Relaxed structures from a DFT study of the aqueous cleavage of the B-O bond of [B(OH)F2-OSiH3]⁻ (a cluster model of borosilicate glass) by H3PO4; 3 further explicit waters

They can include metastable forms and fragments. Learned potentials proposed many of the starting structures.

The reactants' complex (1 B, 2 F, 13 H, 9 O, 1 P and 1 Si atoms, charge -1, singlet), relaxed in B3LYP-D4 in a continuum of water:
27
pbc="F F F"
O -0.172 0.896 1.424
B 1.093 0.198 1.364
F 1.505 -0.213 2.666
F 2.085 1.137 0.886
O 1.052 -0.957 0.473
Si 2.289 -1.802 -0.207
O -2.372 -0.174 -1.677
P -1.47 1.077 -1.97
O -1.259 1.898 -0.647
O -0.07 0.458 -2.358
O -2.084 1.93 -3.016
O -2.27 -0.607 2.519
O -1.523 -1.799 0.114
O 2.014 1.883 -1.748
H -0.871 0.373 1.87
H 3.003 -0.996 -1.228
H 1.693 -2.992 -0.858
H 3.272 -2.24 0.818
H -2.03 -0.83 -0.961
H -0.795 1.443 0.156
H 0.736 1.043 -2.163
H -3.116 -0.14 2.614
H -2.143 -1.076 3.359
H -1.921 -1.496 0.959
H -0.571 -1.551 0.214
H 1.839 2.834 -1.816
H 2.088 1.702 -0.787

The products' complex (1 B, 2 F, 13 H, 9 O, 1 P and 1 Si atoms, charge -1, singlet), relaxed in B3LYP-D4 in a continuum of water:
27
pbc="F F F"
O -0.78 1.595 1.853
B -0.14 0.316 1.977
F 1.219 0.365 1.564
F -0.2 -0.113 3.324
O 1.859 -0.589 -1.793
Si 3.167 0.179 -1.13
O -0.813 -0.781 1.188
P -1.375 -0.829 -0.256
O -1.367 -2.33 -0.705
O -2.911 -0.519 -0.198
O -0.631 0.06 -1.211
O -3.426 1.375 1.474
O -0.138 2.679 -0.629
O 0.96 -3.158 -1.491
H -0.512 2.066 1.032
H 3.638 -0.511 0.095
H 2.841 1.592 -0.816
H 4.253 0.132 -2.14
H 0.936 -0.289 -1.552
H -0.456 -2.685 -1
H -3.179 0.222 0.457
H -3.865 1.052 2.276
H -2.473 1.527 1.732
H 0.819 2.805 -0.712
H -0.299 1.757 -0.942
H 1.437 -2.3 -1.612
H 1.434 -3.619 -0.782

An intermediate (1 B, 2 F, 13 H, 9 O, 1 P and 1 Si atoms, charge -1, singlet), relaxed in B3LYP-D4 in a continuum of water:
27
pbc="F F F"
O -0.276 2.459 -0.206
B 0.917 2.469 -0.799
F 1.988 1.793 -0.342
F 1.163 3.324 -1.811
O 0.397 0.516 -2.366
Si 0.183 0.891 -3.963
O 0.183 -1.909 0.585
P -1.03 -0.871 0.511
O -1.441 -0.632 -0.918
O -2.197 -1.66 1.235
O -0.666 0.381 1.291
O -0.206 0.193 3.933
O -1.875 -1.952 3.828
O 2.105 -1.264 -1.134
H -0.419 1.691 0.435
H 1.491 1.363 -4.47
H -0.253 -0.302 -4.734
H -0.835 1.96 -4.129
H 0.952 -1.672 -0.018
H -0.362 0.1 -1.844
H -2.078 -1.799 2.23
H 0.729 -0.016 4.075
H -0.303 0.305 2.95
H -1.22 -1.225 3.994
H -1.406 -2.774 4.036
H 1.623 -0.579 -1.655
H 2.839 -0.791 -0.714

A reactant or product on its own (1 B, 2 F, 3 H, 5 O and 1 P atoms, charge -1, singlet), relaxed in B3LYP-D4 in a continuum of water:
12
pbc="F F F"
O 1.214 0.198 1.303
P 1.47 0.08 -0.254
O 1.673 -1.472 -0.563
O 2.672 0.797 -0.716
O 0.146 0.535 -0.934
B -1.262 0.359 -0.455
O -1.305 0.682 0.958
F -2.062 1.221 -1.234
F -1.676 -0.977 -0.695
H 0.937 -2.05 -0.295
H 0.236 0.372 1.471
H -2.044 0.254 1.415
